Relaxed surfaces of Lu2Sn2O7 (Fd-3m)

Miller indices refer to the conventional cell with roughly a = 10.3 Å. A slab's termination, or an adsorbate's site, needn't be the most stable one. Unless it was free, the lattice is the bulk crystal's, which may come from another functional.

A (110) slab (12 Lu, 42 O and 12 Sn atoms), relaxed in r2SCAN:
66
Lattice="7.2834 0 0 0 10.3002 0 0 0 26.6724" pbc="T T F"
O 0.082 9.104 7.756
O 3.56 9.104 7.756
Sn 1.821 8 7.945
Lu 5.463 7.745 8.049
O 0.336 6.547 8.111
O 3.306 6.547 8.111
O 5.463 5.663 9.145
O 5.463 1.324 9.626
O 1.821 4.279 9.603
Sn 0.082 5.265 9.65
Sn 3.56 5.265 9.65
Lu 3.646 10.267 9.745
Lu 7.279 10.267 9.745
O 1.821 1.108 9.827
O 1.821 8.644 9.807
O 5.463 8.785 9.815
O 3.919 3.867 11.097
O 7.006 3.867 11.097
O 0.164 6.481 11.246
O 3.477 6.481 11.246
Sn 5.463 2.528 11.321
Lu 1.821 2.533 11.396
Sn 1.821 7.721 11.574
Lu 5.463 7.858 11.705
O 3.88 1.354 11.783
O 7.045 1.354 11.783
O 0.251 9.02 11.844
O 3.391 9.02 11.844
Sn 0.023 0.094 13.336
Sn 3.618 0.094 13.336
O 1.821 0.982 13.336
O 5.463 3.487 13.336
O 1.821 3.856 13.336
Lu 3.702 5.012 13.336
Lu 7.223 5.012 13.336
O 5.463 6.394 13.336
O 1.821 6.726 13.336
O 5.463 9.449 13.336
O 0.251 9.02 14.829
O 3.391 9.02 14.829
O 3.88 1.354 14.889
O 7.045 1.354 14.889
Lu 5.463 7.858 14.968
Sn 1.821 7.721 15.098
Lu 1.821 2.533 15.276
Sn 5.463 2.528 15.352
O 0.164 6.481 15.426
O 3.477 6.481 15.426
O 3.919 3.867 15.575
O 7.006 3.867 15.575
O 1.821 1.108 16.846
O 1.821 8.644 16.865
O 5.463 8.785 16.858
Lu 3.646 10.267 16.927
Lu 7.279 10.267 16.927
O 5.463 1.324 17.047
Sn 0.082 5.265 17.022
Sn 3.56 5.265 17.022
O 1.821 4.279 17.069
O 5.463 5.663 17.528
O 0.336 6.547 18.562
O 3.306 6.547 18.562
Lu 5.463 7.745 18.624
Sn 1.821 8 18.727
O 0.082 9.104 18.916
O 3.56 9.104 18.916
